Relaxed structures: MgZnSeTe

In MgZnSeTe, one Se atom in 7 was replaced by As or Sb. All runs used one cell of 28 atoms, in which the atoms and the lattice relaxed.

As substituting for Se in MgZnSeTe (R3m), 1 in 7, relaxed in r2SCAN:
{"group": "R3", "cell": {"a": 11.275, "c": 21.091}, "sites": [["As", "3a", 0, 0, 0.489], ["Mg", "3a", 0, 0, 0.8563], ["Mg", "9b", 0.0471, 0.8113, 0.5225], ["Mg", "9b", 0.1408, 0.4282, 0.8564], ["Se", "9b", 0.0456, 0.8096, 0.1532], ["Se", "9b", 0.1437, 0.43, 0.4859], ["Te", "3a", 0, 0, 0.9909], ["Te", "9b", 0.0484, 0.8084, 0.6578], ["Te", "9b", 0.1436, 0.4299, 0.9904], ["Zn", "3a", 0, 0, 0.3776], ["Zn", "9b", 0.0495, 0.8102, 0.0371], ["Zn", "9b", 0.1431, 0.4284, 0.3695]]}

As substituting for Se in MgZnSeTe (R3m), 1 in 7, relaxed in PBEsol:
{"group": "R3", "cell": {"a": 11.226, "c": 20.961}, "sites": [["As", "3a", 0, 0, 0.4891], ["Mg", "3a", 0, 0, 0.8566], ["Mg", "9b", 0.0472, 0.8109, 0.5225], ["Mg", "9b", 0.1403, 0.4282, 0.8566], ["Se", "9b", 0.0451, 0.8094, 0.153], ["Se", "9b", 0.1438, 0.4301, 0.4855], ["Te", "3a", 0, 0, 0.9913], ["Te", "9b", 0.0484, 0.8084, 0.658], ["Te", "9b", 0.1438, 0.4301, 0.991], ["Zn", "3a", 0, 0, 0.3771], ["Zn", "9b", 0.0494, 0.8102, 0.0369], ["Zn", "9b", 0.1432, 0.4286, 0.3692]]}

Sb substituting for Se in MgZnSeTe (R3m), 1 in 7, spin-polarized, relaxed in r2SCAN:
{"group": "R3", "cell": {"a": 11.438, "c": 20.866}, "sites": [["Mg", "3a", 0, 0, 0.4287], ["Mg", "9b", 0.0518, 0.7967, 0.0935], ["Mg", "9b", 0.1375, 0.4298, 0.4287], ["Sb", "3a", 0, 0, 0.0626], ["Se", "9b", 0.0395, 0.81, 0.7262], ["Se", "9b", 0.1433, 0.4352, 0.0581], ["Te", "3a", 0, 0, 0.5635], ["Te", "9b", 0.0472, 0.8082, 0.2297], ["Te", "9b", 0.1399, 0.4245, 0.5645], ["Zn", "3a", 0, 0, 0.9305], ["Zn", "9b", 0.0444, 0.8089, 0.6083], ["Zn", "9b", 0.1447, 0.4316, 0.94]]}

Sb substituting for Se in MgZnSeTe (R3m), 1 in 7, spin-polarized, relaxed in PBEsol:
{"group": "R3", "cell": {"a": 11.384, "c": 20.725}, "sites": [["Mg", "3a", 0, 0, 0.4288], ["Mg", "9b", 0.052, 0.7968, 0.093], ["Mg", "9b", 0.1367, 0.4302, 0.429], ["Sb", "3a", 0, 0, 0.0625], ["Se", "9b", 0.0385, 0.8095, 0.7259], ["Se", "9b", 0.1429, 0.4354, 0.0577], ["Te", "3a", 0, 0, 0.5638], ["Te", "9b", 0.047, 0.8082, 0.2296], ["Te", "9b", 0.1403, 0.4246, 0.5652], ["Zn", "3a", 0, 0, 0.9325], ["Zn", "9b", 0.0442, 0.8087, 0.6081], ["Zn", "9b", 0.1445, 0.4316, 0.9396]]}
